Cs2ThBr6 (P-3m1)

This crystal was built from Cs2ThI6 (P-3m1; itself a constructed crystal) by replacing I by Br.

Method
Structure relaxed by r2SCAN in our DFT code. Also run on that structure: the hybrid HSE06 (VASP) and BLYP+SOC (VASP). Relaxed separately: PBEsol (our DFT code).

Computing times, on virtual CPUs of a shared AMD EPYC server
Method | k-points | One run
r2SCAN (our DFT code) | 4×4×4 | 31 s on 1 CPU
PBEsol (our DFT code) | 4×4×4 | 18 s on 1 CPU
BLYP+SOC (VASP) | 4×4×4 | not given
r2SCAN+D4 (our DFT code) | 4×4×4 | 21 s on 1 CPU
MGGAC (VASP) | 4×4×4 | not given
LC-ωPBE (our DFT code) | 2×2×2 | 77 s on 1 CPU
HSE06 (VASP) | 2×2×2 | not given
HSE06+BSE (VASP) | 3×3×4 | not given
One run is the wall time to compute the 9-atom cell from scratch, at fixed geometry with those k-points, plus any analysis of its bands, orbitals and charges, which differs between methods. The time of a method with +BSE in its name includes its semilocal bands and screening, but not the run whose gap it borrows.

The formation energy's elemental references include the Br2 molecule.

Structure
The crystal is trigonal (P-3m1). Its primitive cell in extended XYZ format, in Å:
9
Lattice="7.9904 0 0 -3.9952 6.9199 0 0 0 6.4515" pbc="T T T"
Br 2.047 1.182 4.875
Br 1.948 5.738 1.576
Br 5.943 1.182 4.875
Br -1.948 5.738 1.576
Br 3.995 4.556 4.875
Br 0 2.364 1.576
Cs 3.995 2.307 1.658
Cs 0 4.613 4.793
Th 0 0 0

Th has 6 Br at 2.84 Å.

Properties
Band gap (eV): r2SCAN gives 4.38, HSE06 gives 5.36, PBEsol gives 3.99, BLYP+SOC gives 3.62
Formation energy (eV/atom): r2SCAN gives −2.225, PBEsol gives −1.978
Volume per atom (Å³): r2SCAN gives 39.64, PBEsol gives 37.70
Bulk modulus (GPa): PBEsol gives 12
Long-wavelength refractive index: r2SCAN gives 1.74, PBEsol gives 1.83
Shear modulus (GPa): PBEsol gives 5

In r2SCAN the gap is nearly direct; the valence edge is mainly Br p; the conduction edge is mainly Th f. LC-ωPBE typically makes a semiconductor's gap 4.5 eV too wide. The hybrid LC-ωPBE in our DFT code disagrees on the band gap, giving 10.56 eV.

Stability
At 0 K, r2SCAN finds no imaginary vibration at the zone centre, though PBEsol finds a vibration that is very soft or unstable.